Relaxed point defects in Er2Pd2O7 (Fd-3m)

Each is one defect in a periodic cell, named by the atoms that it adds and removes. Nearby atoms may have rearranged, and its site needn't be the most stable one. Unless it was free, the lattice is the bulk crystal's, which may come from another functional.

O in place of one Er atom (Er15O57Pd16, charge -1, atomic moments summing to 1.8 μB), loosely relaxed in r2SCAN:
88
Lattice="0 10.0699 0 -10.0699 0 0 0 0 10.0699" pbc="T T T"
Er -5.077 5.032 0.031
Pd -0.005 5.017 0.013
Pd -7.554 7.534 0.005
Er -2.493 7.566 0.008
Pd -5.052 10.069 0.01
O -0.732 0.367 0.382
O -1.255 3.731 0.909
O -6.296 8.794 0.905
O -1.612 1.084 1.094
O -8.777 1.335 1.344
O -5.954 1.251 1.262
O -3.767 3.417 1.28
O -8.803 4.136 1.265
O -0.902 6.239 1.296
O -6.639 6.281 1.279
O -3.793 6.276 1.278
O -8.755 8.349 1.345
O -3.816 9.145 1.287
O -6.296 3.77 1.617
O -1.424 8.612 1.786
Er -7.643 10.007 2.435
Pd -5.052 2.509 2.518
Pd -7.543 5.029 2.529
Er -2.525 5.033 2.532
Er -5.063 7.54 2.519
Pd 0 7.51 2.545
Er -9.938 2.567 2.575
Pd -2.55 9.999 2.57
O -3.767 1.269 3.418
O -8.793 6.284 3.441
O -1.256 0.895 3.741
O -6.298 1.603 3.777
O -8.462 3.789 3.799
O -4.138 3.774 3.781
O -1.256 3.779 3.788
O -6.291 5.935 3.79
O -1.263 6.622 3.823
O -9.18 8.79 3.794
O -6.311 8.813 3.772
O -3.464 8.815 3.83
O -8.801 1.255 4.141
O -3.779 6.298 4.141
Er -5.076 0.019 5.041
Pd -0.005 0.004 5.026
Pd -7.543 2.519 5.038
Er -2.524 2.522 5.04
Pd -5.033 5.037 5.046
Er -7.555 7.561 5.05
Er -0.024 5.068 5.075
Pd -2.523 7.553 5.07
O -6.292 3.782 5.946
O -1.26 8.825 5.946
O -0.902 1.287 6.247
O -6.636 1.272 6.289
O -3.792 1.268 6.283
O -8.793 3.44 6.292
O -3.778 4.136 6.306
O -8.817 6.309 6.317
O -5.94 6.291 6.3
O -1.616 6.317 6.326
O -3.783 8.476 6.306
O -8.808 9.173 6.279
O -1.262 3.814 6.632
O -6.289 8.804 6.647
Er -5.06 2.511 7.549
Pd 0 2.538 7.519
Pd -7.555 10.068 7.54
Er -2.491 0 7.578
Er -7.554 5.044 7.57
Pd -2.523 5.058 7.563
Pd -5.03 7.55 7.56
Er -10.013 7.651 7.656
O -8.758 1.336 8.356
O -3.786 6.296 8.481
O -1.428 1.774 8.62
O -6.293 0.892 8.803
O -9.177 3.788 8.799
O -6.311 3.763 8.823
O -3.465 3.818 8.824
O -1.26 5.935 8.835
O -6.291 6.635 8.812
O -1.361 8.747 8.759
O -8.384 8.755 8.762
O -4.145 8.814 8.824
O -3.813 1.276 9.155
O -8.81 6.273 9.181
Er -7.643 2.424 10.015
Pd -2.549 2.561 10.01

O in place of one Er atom (Er15O57Pd16, charge -3), loosely relaxed in r2SCAN:
88
Lattice="0 10.0699 0 -10.0699 0 0 0 0 10.0699" pbc="T T T"
Er -2.449 7.623 0.024
O -1.298 3.78 0.877
O -6.288 8.77 0.877
O -9.017 1.051 1.045
O -5.912 1.215 1.213
O -8.853 4.157 1.21
O -6.647 6.265 1.249
O -3.79 6.28 1.235
O -1.731 1.314 1.311
O -3.803 3.423 1.251
O -0.919 6.256 1.256
O -8.751 8.336 1.318
O -3.813 9.151 1.256
O -6.277 3.793 1.572
O -1.376 8.694 1.696
O -8.143 1.927 1.921
Er -0.105 2.435 2.434
Er -7.631 9.965 2.434
Pd -5.065 2.495 2.492
Pd -7.575 5.004 2.491
Er -2.54 5.022 2.491
Er -5.049 7.529 2.492
Pd -0.021 7.513 2.515
Pd -2.555 10.05 2.514
O -3.804 1.252 3.416
O -8.818 6.265 3.417
O -1.283 3.745 3.744
O -6.324 8.786 3.745
O -1.298 0.876 3.778
O -6.28 1.568 3.787
O -8.5 3.79 3.787
O -4.155 3.756 3.755
O -6.313 5.913 3.754
O -1.291 6.604 3.773
O -9.194 8.771 3.78
O -3.465 8.779 3.773
O -3.8 6.27 4.108
O -8.854 1.214 4.151
Pd -7.574 2.494 5.001
Er -2.54 2.493 5.019
Pd -5.059 5.011 5.009
Er -0.02 5.019 5.017
Er -7.577 7.531 5.019
Pd -2.542 7.528 5.034
Er -5.05 10.049 5.017
Pd -0.027 10.042 5.03
O -6.312 3.757 5.916
O -1.284 8.786 5.93
O -3.789 1.236 6.277
O -6.647 1.252 6.262
O -0.92 1.256 6.256
O -8.816 3.423 6.262
O -3.799 4.111 6.268
O -8.833 6.28 6.277
O -5.959 6.271 6.266
O -1.618 6.278 6.276
O -3.792 8.452 6.277
O -8.814 9.149 6.258
O -1.289 3.774 6.605
O -6.296 8.781 6.606
Er -5.047 2.493 7.528
Pd -0.019 2.516 7.511
Er -7.576 5.022 7.527
Pd -2.541 5.033 7.526
Pd -5.037 7.528 7.526
Pd -7.555 10.05 7.513
Er -2.445 0.025 7.621
Er -10.045 7.622 7.623
O -8.751 1.319 8.33
O -3.795 6.275 8.443
O -1.37 1.694 8.697
O -8.38 8.705 8.705
O -1.345 8.725 8.725
O -6.287 0.876 8.767
O -6.323 3.746 8.783
O -9.194 3.783 8.767
O -3.467 3.774 8.778
O -1.284 5.927 8.786
O -6.297 6.604 8.777
O -4.142 8.785 8.786
O -3.811 1.257 9.147
O -8.813 6.26 9.147
Er -7.634 2.437 9.959
Pd -2.556 2.516 10.048
Er -5.05 5.02 10.048
Pd -0.027 5.031 10.04
Pd -7.554 7.515 10.049
Pd -5.039 10.042 10.04

O in place of one Er atom (Er15O57Pd16, charge +2, atomic moments summing to 0.9 μB), loosely relaxed in r2SCAN:
88
Lattice="0 10.0699 0 -10.0699 0 0 0 0 10.0699" pbc="T T T"
Pd -5.048 0.005 0.002
Pd -2.534 2.534 0.003
Pd -10.065 5.021 0.002
Pd -7.536 7.535 0.003
O -9.753 0.318 0.301
O -1.275 3.789 0.902
O -6.279 8.795 0.903
O -8.99 1.08 1.07
O -3.785 3.4 1.244
O -6.669 6.283 1.245
O -6.025 1.253 1.252
O -8.817 4.044 1.252
O -3.77 6.299 1.251
O -0.891 6.269 1.273
O -3.8 9.18 1.274
O -1.723 1.367 1.365
O -8.703 8.346 1.365
O -6.297 3.772 1.599
O -1.378 8.692 1.79
Pd -2.535 0 2.531
Pd -5.066 2.501 2.499
Er -0.085 2.54 2.541
Pd -7.568 5.004 2.499
Er -2.534 5.055 2.52
Er -5.015 7.536 2.521
Pd 0.001 7.534 2.531
Er -7.53 9.984 2.541
O -3.793 1.251 3.401
O -8.819 6.275 3.401
O -1.276 0.899 3.789
O -6.302 1.597 3.767
O -8.473 3.767 3.767
O -4.145 3.763 3.753
O -1.266 3.774 3.773
O -6.307 5.923 3.754
O -1.263 6.635 3.788
O -9.172 8.792 3.789
O -6.295 8.803 3.774
O -3.435 8.809 3.789
O -8.816 1.252 4.036
O -3.778 6.292 4.136
Pd -10.066 0.004 5.021
Pd -7.57 2.499 5.001
Er -2.539 2.521 5.045
Pd -5.044 5.025 5.022
Er -0.022 5.058 5.048
Er -7.549 7.531 5.045
Pd -2.514 7.555 5.047
Er -5.011 10.048 5.048
O -6.312 3.757 5.923
O -1.248 8.822 5.939
O -6.672 1.248 6.282
O -3.773 1.252 6.294
O -0.894 1.275 6.274
O -8.821 3.397 6.282
O -3.778 4.141 6.289
O -8.818 6.296 6.294
O -5.928 6.292 6.289
O -1.602 6.309 6.306
O -3.76 8.468 6.306
O -8.796 9.175 6.275
O -1.259 3.791 6.64
O -6.279 8.81 6.641
Pd -7.535 0 7.534
Pd -10.069 2.534 7.534
Er -5.014 2.524 7.532
Er -7.545 5.055 7.532
Pd -2.513 5.051 7.554
Pd -5.018 7.556 7.554
Er -0.029 7.588 7.587
Er -2.482 10.041 7.587
O -8.723 1.346 8.349
O -3.759 6.31 8.455
O -1.377 1.806 8.7
O -8.265 8.693 8.701
O -6.281 0.905 8.791
O -9.164 3.789 8.791
O -6.293 3.776 8.803
O -3.434 3.792 8.806
O -1.247 5.94 8.822
O -6.277 6.635 8.805
O -4.129 8.823 8.822
O -1.268 8.802 8.795
O -3.795 1.274 9.174
O -8.797 6.275 9.175
Er -7.52 2.549 9.991
Er -5.008 5.062 10.044
Er -2.462 7.608 10.068

O in place of one Er atom (Er15O57Pd16, charge -2, atomic moments summing to 0.9 μB), loosely relaxed in r2SCAN:
88
Lattice="0 10.0699 0 -10.0699 0 0 0 0 10.0699" pbc="T T T"
Er -2.462 7.608 0.008
O -1.299 3.782 0.875
O -6.287 8.77 0.875
O -9.018 1.05 1.046
O -5.913 1.213 1.211
O -3.806 3.417 1.245
O -8.856 4.158 1.21
O -6.653 6.264 1.244
O -3.791 6.279 1.233
O -1.761 1.344 1.342
O -0.917 6.259 1.253
O -8.723 8.306 1.345
O -3.811 9.152 1.253
O -6.279 3.791 1.573
O -1.399 8.67 1.723
O -8.145 1.925 1.921
Er -0.095 2.451 2.448
Er -7.618 9.976 2.448
Pd -5.067 2.493 2.491
Pd -7.577 5.002 2.492
Er -2.543 5.02 2.493
Er -5.05 7.526 2.494
Pd -0.021 7.516 2.513
Pd -2.553 10.049 2.512
O -3.804 1.245 3.408
O -8.825 6.266 3.408
O -1.285 3.751 3.749
O -6.32 8.785 3.75
O -1.297 0.874 3.779
O -6.281 1.567 3.787
O -8.502 3.789 3.788
O -4.157 3.753 3.754
O -6.315 5.913 3.753
O -1.287 6.611 3.771
O -9.196 8.772 3.779
O -3.459 8.782 3.77
O -3.798 6.27 4.108
O -8.856 1.214 4.152
Pd -7.576 2.493 4.999
Er -2.542 2.495 5.019
Pd -5.059 5.01 5.009
Er -0.021 5.02 5.018
Er -7.575 7.528 5.019
Pd -2.54 7.53 5.033
Er -5.05 10.048 5.018
Pd -0.029 10.04 5.029
O -6.314 3.755 5.916
O -1.285 8.785 5.937
O -6.655 1.248 6.264
O -3.792 1.237 6.276
O -0.917 1.254 6.256
O -8.821 3.416 6.263
O -3.798 4.111 6.268
O -8.833 6.279 6.276
O -5.959 6.272 6.268
O -1.619 6.278 6.276
O -3.792 8.45 6.276
O -8.815 9.152 6.257
O -1.285 3.772 6.612
O -6.298 8.785 6.612
Er -5.047 2.496 7.526
Pd -0.02 2.515 7.512
Er -7.574 5.023 7.526
Pd -2.54 5.033 7.527
Pd -5.037 7.53 7.527
Pd -7.555 10.05 7.513
Er -2.46 0.012 7.609
Er -10.059 7.608 7.609
O -8.727 1.343 8.3
O -3.794 6.276 8.438
O -1.401 1.721 8.666
O -8.349 8.668 8.667
O -6.287 0.873 8.769
O -6.321 3.749 8.785
O -9.196 3.783 8.769
O -3.461 3.774 8.781
O -1.286 5.934 8.785
O -6.297 6.61 8.781
O -4.136 8.784 8.784
O -1.315 8.754 8.755
O -3.812 1.255 9.149
O -8.814 6.259 9.149
Er -7.621 2.449 9.971
Pd -2.556 2.515 10.048
Er -5.05 5.02 10.045
Pd -0.029 5.031 10.039
Pd -7.554 7.515 10.048
Pd -5.038 10.041 10.04

O in place of one Pd atom (Er16O57Pd15, charge -2), loosely relaxed in r2SCAN:
88
Lattice="0 10.0699 0 -10.0699 0 0 0 0 10.0699" pbc="T T T"
Pd -5.054 0.005 0
Er -7.566 2.543 0.017
Pd -10.069 5.018 0.007
Er -2.54 7.545 0.009
Pd -7.581 7.555 0.003
O -1.273 3.746 0.883
O -6.311 8.799 0.915
O -3.822 3.398 1.142
O -8.833 1.24 1.236
O -6.022 1.25 1.247
O -6.668 6.266 1.195
O -3.807 9.149 1.25
O -1.654 1.254 1.253
O -8.815 4.082 1.265
O -3.786 6.279 1.314
O -0.909 6.27 1.269
O -8.831 8.462 1.269
O -6.265 3.802 1.635
O -1.268 8.795 1.576
Er -7.567 0.024 2.541
Er -10.019 2.523 2.519
Pd -5.004 2.488 2.486
Er -2.554 4.898 2.482
Pd -7.547 5.076 2.523
Er -5.164 7.504 2.496
Pd -0.023 7.543 2.518
Pd -2.538 10.014 2.499
O -3.825 1.143 3.392
O -8.863 6.276 3.418
O -3.937 3.638 3.638
O -1.274 0.88 3.744
O -6.334 6.085 3.694
O -3.446 8.693 3.741
O -6.266 1.633 3.798
O -8.428 3.808 3.806
O -1.199 3.758 3.758
O -1.287 6.629 3.77
O -9.181 8.806 3.767
O -6.302 8.855 3.782
O -8.814 1.269 4.083
O -3.614 6.067 4.366
Er -2.553 2.481 4.895
Pd -10.069 0.009 5.016
Er -0.001 5.03 5.027
Er -7.484 7.457 5.022
Er -5.034 10.053 5.03
Pd -7.547 2.526 5.074
Pd -2.489 7.545 5.072
O -4.355 5.434 5.44
O -1.272 8.864 5.94
O -6.335 3.699 6.079
O -3.619 4.355 6.083
O -6.665 1.202 6.264
O -3.786 1.316 6.276
O -0.908 1.271 6.268
O -8.861 3.426 6.274
O -8.86 6.287 6.283
O -1.547 6.343 6.342
O -3.791 8.471 6.301
O -8.825 9.171 6.293
O -6.152 6.422 6.415
O -1.282 3.772 6.63
O -6.28 8.879 6.67
Er -2.54 0.013 7.543
Er -5.159 2.506 7.497
Pd -0.02 2.521 7.54
Er -7.482 5.029 7.453
Pd -2.483 5.069 7.548
Pd -7.58 0.008 7.551
Er -10.045 7.562 7.558
Pd -5.098 7.583 7.58
O -8.831 1.271 8.457
O -3.792 6.301 8.464
O -3.444 3.742 8.697
O -6.308 0.916 8.794
O -1.268 1.578 8.792
O -9.181 3.771 8.804
O -6.302 3.785 8.85
O -8.488 8.831 8.827
O -4.097 8.832 8.827
O -1.28 8.804 8.801
O -1.27 5.947 8.861
O -6.283 6.669 8.873
O -3.806 1.254 9.144
O -8.825 6.296 9.166
Pd -2.537 2.501 10.015
Er -5.036 5.032 10.052
Er -0.024 10.065 10.062

O in place of one Pd atom (Er16O57Pd15, charge -1, atomic moments summing to 0.9 μB), loosely relaxed in r2SCAN:
88
Lattice="0 10.0699 0 -10.0699 0 0 0 0 10.0699" pbc="T T T"
Pd -5.064 0.004 0.002
Er -7.561 2.533 0.036
Pd -10.065 5.014 0.015
Er -2.523 7.541 0.027
O -1.269 3.74 0.884
O -6.313 8.797 0.908
O -3.822 3.398 1.139
O -8.841 1.241 1.237
O -6.015 1.247 1.245
O -6.661 6.267 1.196
O -3.807 9.146 1.245
O -1.657 1.255 1.251
O -8.804 4.09 1.273
O -3.783 6.28 1.318
O -0.908 6.265 1.27
O -8.824 8.451 1.266
O -1.265 8.798 1.576
O -6.259 3.805 1.65
Er -7.561 0.039 2.531
Er -10.023 2.527 2.524
Pd -4.998 2.491 2.488
Er -2.553 4.896 2.482
Pd -7.541 5.079 2.532
Er -5.152 7.516 2.492
Pd -0.026 7.542 2.51
Pd -2.541 10.019 2.494
O -3.822 1.142 3.392
O -8.871 6.277 3.418
O -3.937 3.64 3.637
O -1.269 0.883 3.738
O -6.337 6.107 3.717
O -3.442 8.693 3.747
O -6.26 1.648 3.802
O -8.415 3.82 3.818
O -1.189 3.77 3.768
O -1.299 6.636 3.772
O -9.181 8.814 3.756
O -6.304 8.867 3.776
O -8.803 1.277 4.09
O -3.65 6.071 4.391
Er -2.552 2.484 4.892
Er -7.556 7.498 4.943
Pd -10.065 0.018 5.012
Er -5.038 -0.001 5.025
Er 0 5.038 5.036
Pd -7.54 2.535 5.078
Pd -2.489 7.548 5.082
O -4.428 5.362 5.363
O -1.267 8.864 5.924
O -6.335 3.718 6.11
O -3.648 4.388 6.072
O -6.659 1.199 6.266
O -3.783 1.322 6.276
O -0.909 1.273 6.264
O -8.87 3.424 6.276
O -8.799 6.295 6.292
O -1.534 6.352 6.349
O -3.776 8.48 6.312
O -8.827 9.172 6.287
O -6.087 6.416 6.413
O -1.296 3.776 6.637
O -6.297 8.832 6.66
Er -2.523 0.031 7.538
Er -5.15 2.495 7.515
Pd -0.026 2.515 7.538
Er -7.556 4.946 7.497
Pd -2.487 5.085 7.546
Pd -7.578 10.068 7.546
Er -10.029 7.565 7.563
Pd -5.05 7.586 7.583
O -8.826 1.267 8.443
O -3.776 6.312 8.473
O -3.441 3.749 8.69
O -6.312 0.908 8.794
O -1.266 1.578 8.793
O -9.181 3.759 8.81
O -6.299 6.658 8.827
O -8.488 8.826 8.824
O -4.125 8.823 8.82
O -1.285 8.798 8.795
O -6.304 3.777 8.866
O -1.266 5.928 8.86
O -3.806 1.247 9.142
O -8.827 6.287 9.168
Pd -2.541 2.497 10.016
Er -5.038 5.028 10.067
Pd -7.579 7.548 10.066
Er -0.026 10.064 10.06

O in place of one Pd atom (Er16O57Pd15, charge +1, atomic moments summing to 0.9 μB), loosely relaxed in r2SCAN:
88
Lattice="0 10.0699 0 -10.0699 0 0 0 0 10.0699" pbc="T T T"
Er -10.069 0.002 -0.001
Er -7.552 2.517 0.004
Pd -2.505 2.51 0.006
Er -5.039 5.03 0.004
Pd -0.011 5.035 0.005
Pd -7.56 7.565 0.006
Er -2.519 7.55 0.005
Pd -5.036 10.059 0.004
O -1.253 3.767 0.912
O -6.302 8.817 0.912
O -8.809 1.261 1.263
O -5.936 1.262 1.254
O -1.6 1.251 1.26
O -3.767 3.418 1.262
O -8.808 4.133 1.253
O -6.653 6.302 1.262
O -3.78 6.29 1.26
O -0.913 6.29 1.265
O -8.818 8.47 1.26
O -3.781 9.158 1.264
O -6.292 3.777 1.609
O -1.263 8.807 1.608
Pd -5.028 2.519 2.524
Er -0.008 2.516 2.506
Pd -7.554 5.04 2.522
Er -2.509 5.011 2.492
Er -5.057 7.564 2.49
Pd -0.005 7.555 2.519
Er -7.552 10.064 2.505
Pd -2.515 10.064 2.519
O -3.779 1.247 3.425
O -8.824 6.29 3.424
O -4.09 3.729 3.747
O -6.352 5.985 3.74
O -1.25 0.9 3.772
O -6.301 1.596 3.758
O -8.475 3.769 3.758
O -1.259 3.769 3.774
O -1.247 6.644 3.785
O -9.169 8.82 3.773
O -6.3 8.809 3.774
O -3.425 8.817 3.783
O -3.687 6.374 4.033
O -8.807 1.261 4.15
Er -5.048 0.001 5.04
Pd -0.001 0 5.043
Pd -7.551 2.519 5.001
Er -2.517 2.504 5.03
Er -10.067 5.02 5.041
Pd -2.522 7.543 5.04
Er -7.569 7.556 5.034
O -5.393 4.702 5.283
O -6.231 3.838 5.891
O -1.269 8.804 5.931
O -3.775 1.24 6.301
O -6.632 1.303 6.304
O -0.9 1.254 6.302
O -8.766 3.438 6.305
O -8.83 6.295 6.302
O -6.044 6.34 6.349
O -1.619 6.288 6.3
O -3.78 8.446 6.3
O -8.818 9.17 6.304
O -3.724 4.026 6.355
O -1.244 3.777 6.646
O -6.293 8.824 6.646
Pd -7.55 0.01 7.552
Pd -10.059 2.519 7.552
Er -4.988 2.454 7.642
Pd -2.526 5.022 7.552
Er -7.617 5.082 7.644
Pd -5.047 7.541 7.551
Er -0.009 7.561 7.554
Er -2.51 10.061 7.553
O -8.804 1.265 8.465
O -3.787 6.282 8.457
O -6.29 0.899 8.819
O -1.255 1.609 8.804
O -9.171 3.779 8.82
O -6.296 3.773 8.786
O -3.42 3.773 8.835
O -1.269 5.94 8.81
O -6.297 6.648 8.834
O -8.461 8.815 8.804
O -4.131 8.799 8.809
O -1.261 8.81 8.817
O -3.76 1.24 9.176
O -8.831 6.311 9.176

O in place of one Pd atom (Er16O57Pd15, charge -3, atomic moments summing to 1 μB), loosely relaxed in r2SCAN:
88
Lattice="0 10.0699 0 -10.0699 0 0 0 0 10.0699" pbc="T T T"
Er -7.527 2.527 0.004
Pd -10.052 5.03 0.008
Pd -7.564 7.553 0.031
Er -0.001 10.06 0.014
O -1.254 3.751 0.898
O -6.309 8.839 0.899
O -8.81 1.256 1.248
O -3.803 3.382 1.174
O -3.766 6.289 1.232
O -3.767 9.166 1.234
O -5.996 1.243 1.251
O -1.603 1.236 1.269
O -8.801 4.102 1.27
O -6.628 6.313 1.292
O -0.883 6.27 1.268
O -8.816 8.466 1.302
O -6.242 3.782 1.636
O -1.258 8.771 1.61
Er -5.037 7.659 2.407
Pd -4.971 2.468 2.501
Er -2.565 4.92 2.504
Pd -7.518 5.031 2.54
Pd -0.006 7.524 2.543
Pd -2.514 10.028 2.522
Er -7.57 0.03 2.566
Er -10.043 2.499 2.552
O -3.813 1.138 3.405
O -8.77 6.304 3.464
O -3.879 3.591 3.653
O -1.324 6.582 3.75
O -3.458 8.755 3.747
O -1.273 0.871 3.789
O -6.256 1.622 3.81
O -8.429 3.773 3.797
O -1.188 3.767 3.779
O -6.254 6.07 3.828
O -9.19 8.796 3.807
O -6.307 8.815 3.784
O -3.984 6.204 3.924
O -8.815 1.247 4.094
O -5.117 5.473 4.43
Er -0.005 5.059 5.018
Pd -2.574 7.502 5.041
Er -5.021 10.059 5.039
Pd -7.549 2.518 5.081
Er -2.566 2.597 5.054
Pd -0.006 10.067 5.059
Er -7.517 7.591 5.168
O -6.353 3.759 5.994
O -1.242 8.821 5.991
O -6.65 1.244 6.306
O -3.778 1.238 6.285
O -0.898 1.263 6.313
O -8.842 3.422 6.287
O -3.705 4.076 6.305
O -8.868 6.298 6.3
O -1.629 6.266 6.305
O -3.821 8.443 6.307
O -8.806 9.177 6.331
O -6.143 6.423 6.433
O -1.211 3.785 6.655
O -6.27 8.897 6.691
Er -5.028 2.665 7.4
Er -7.475 5.033 7.455
Er -2.53 10.052 7.534
Pd -7.553 0.021 7.587
Pd -10.063 2.516 7.566
Pd -2.506 4.982 7.554
Er -0.041 7.527 7.552
Pd -5.094 7.578 7.598
O -3.804 6.263 8.431
O -8.814 1.262 8.491
O -6.284 0.928 8.809
O -1.249 1.586 8.811
O -9.155 3.771 8.816
O -6.287 3.786 8.823
O -3.417 3.761 8.826
O -1.244 5.964 8.834
O -8.468 8.806 8.834
O -4.074 8.821 8.833
O -1.254 8.816 8.825
O -6.275 6.658 8.911
O -3.775 1.257 9.147
O -8.799 6.291 9.186
Er -2.501 7.51 10.042
Pd -5.034 0.019 10.053
Pd -2.512 2.488 10.055
Er -5.031 5.033 10.054

Er in place of one O atom (Er17O55Pd16, charge +1), loosely relaxed in r2SCAN:
88
Lattice="0 10.0699 0 -10.0699 0 0 0 0 10.0699" pbc="T T T"
Pd -7.519 7.597 0.033
O -1.238 3.809 0.877
O -6.327 9.008 0.998
O -3.623 9.298 1.077
O -1.492 1.298 1.216
O -3.742 3.527 1.208
O -8.849 4.145 1.245
O -0.902 6.297 1.232
O -8.72 1.251 1.266
O -6.646 6.285 1.27
O -3.78 6.322 1.268
O -8.848 8.425 1.268
O -6.383 3.711 1.47
O -1.199 8.789 1.596
Er -5.055 0.083 2.434
Pd -5.033 2.648 2.406
Pd -2.362 0.046 2.467
Er -10.047 2.554 2.486
Pd -7.57 4.986 2.491
Er -2.497 5.015 2.51
Pd -0.023 7.49 2.522
Er -5.131 7.21 2.633
Er -7.971 9.908 2.68
O -3.62 1.441 3.281
O -8.804 6.256 3.433
O -6.327 1.522 3.579
O -8.445 3.732 3.747
O -1.209 3.767 3.748
O -3.488 8.906 3.681
O -1.198 0.914 3.792
O -6.33 5.845 3.828
O -1.281 6.617 3.765
O -6.292 8.819 3.77
O -3.97 3.907 3.882
O -9.256 8.686 3.901
O -8.849 1.251 4.164
O -3.798 6.34 4.166
Pd -7.52 2.485 4.991
Er -2.534 2.566 5.012
Er -10.062 5.02 5.019
Pd -2.524 7.584 5.001
Pd -4.992 5.03 5.096
Er -7.565 7.484 5.105
Pd -0.023 10.064 5.095
Er -5.132 9.953 5.381
O -6.245 3.727 5.914
O -1.28 8.818 5.965
O -3.797 8.421 6.247
O -6.646 1.248 6.305
O -3.78 1.249 6.263
O -0.903 1.284 6.288
O -8.748 3.417 6.265
O -8.843 6.281 6.306
O -6.021 6.268 6.32
O -1.623 6.328 6.258
O -8.805 9.158 6.332
O -3.765 4.135 6.354
O -1.221 3.809 6.605
O -6.331 8.759 6.747
Pd -10.058 2.537 7.512
Pd -2.481 5.045 7.539
Er -7.528 5.054 7.534
Pd -7.57 0.027 7.603
Er -2.496 0.004 7.569
Er -5.012 2.548 7.556
Pd -4.99 7.49 7.558
Er -10.062 7.566 7.565
O -8.849 1.275 8.445
O -3.764 6.23 8.453
O -3.968 8.704 8.679
O -1.239 1.635 8.774
O -9.163 3.813 8.773
O -6.28 3.81 8.776
O -3.385 3.791 8.79
O -1.22 5.977 8.774
O -1.208 8.836 8.817
O -6.382 1.048 8.877
O -6.245 6.673 8.86
O -8.446 8.839 8.855
O -3.743 1.306 9.055
O -8.749 6.324 9.174
Pd -5.033 0.109 9.939
Er -10.047 0.03 10.031
Er -7.651 2.61 9.978
Pd -2.487 2.553 10.029
Er -5.012 5.029 10.038
Pd -10.059 5.072 10.049
Er -2.533 7.571 10.018

Er in place of one O atom (Er17O55Pd16, charge +3), loosely relaxed in r2SCAN:
88
Lattice="0 10.0699 0 -10.0699 0 0 0 0 10.0699" pbc="T T T"
Pd -7.523 7.6 0.035
O -1.232 3.806 0.862
O -6.272 9.019 1.003
O -3.591 9.334 1.076
O -1.481 1.308 1.205
O -3.737 3.537 1.176
O -8.835 4.145 1.23
O -0.906 6.306 1.229
O -8.714 1.254 1.263
O -6.658 6.277 1.27
O -3.788 6.33 1.268
O -8.832 8.426 1.278
O -6.343 3.725 1.506
O -1.178 8.805 1.603
Pd -4.987 2.627 2.37
Pd -2.331 0.058 2.456
Er -10.038 2.558 2.488
Pd -7.581 4.979 2.498
Er -2.47 5.04 2.482
Pd -0.017 7.495 2.526
Er -5.004 10.05 2.538
Er -5.154 7.146 2.658
Er -7.954 9.917 2.67
O -3.588 1.442 3.248
O -8.824 6.236 3.42
O -6.272 1.517 3.565
O -8.456 3.724 3.747
O -1.244 3.77 3.743
O -3.467 8.899 3.691
O -1.176 0.909 3.777
O -4.1 3.844 3.78
O -1.288 6.63 3.764
O -6.282 8.791 3.799
O -6.379 5.833 3.86
O -9.241 8.684 3.902
O -8.832 1.24 4.162
O -3.78 6.281 4.161
Pd -7.521 2.482 4.986
Er -2.516 2.538 5.012
Er -0.009 5.018 5.024
Pd -2.531 7.573 5.014
Pd -5.026 5.002 5.073
Er -7.594 7.48 5.108
Pd -0.017 10.061 5.09
Er -5.155 9.924 5.448
O -6.275 3.736 5.919
O -1.286 8.821 5.953
O -8.758 3.403 6.248
O -6.658 1.247 6.311
O -3.788 1.248 6.256
O -0.906 1.287 6.279
O -3.747 4.13 6.292
O -8.848 6.275 6.311
O -5.957 6.257 6.329
O -1.618 6.33 6.256
O -3.778 8.426 6.31
O -8.824 9.17 6.351
O -1.234 3.807 6.61
O -6.381 8.725 6.76
Er -2.469 0.034 7.544
Pd -10.058 2.543 7.507
Er -5.011 2.576 7.526
Er -7.54 5.051 7.536
Pd -2.49 5.059 7.526
Pd -7.582 0.02 7.609
Pd -5.026 7.512 7.586
Er -0.008 7.562 7.566
O -8.835 1.288 8.444
O -3.745 6.294 8.459
O -4.1 8.804 8.745
O -1.233 1.651 8.776
O -9.166 3.824 8.762
O -6.282 3.803 8.782
O -3.384 3.805 8.778
O -1.232 5.973 8.778
O -1.244 8.841 8.813
O -6.342 1.01 8.861
O -6.277 6.666 8.85
O -8.457 8.838 8.861
O -3.738 1.335 9.046
O -8.759 6.339 9.186
Er -10.038 0.027 10.027
Pd -4.988 0.143 9.961
Er -7.662 2.617 9.971
Pd -2.475 2.561 10.02
Pd -10.057 5.077 10.044
Er -5.011 5.058 10.009
Er -2.515 7.573 10.047
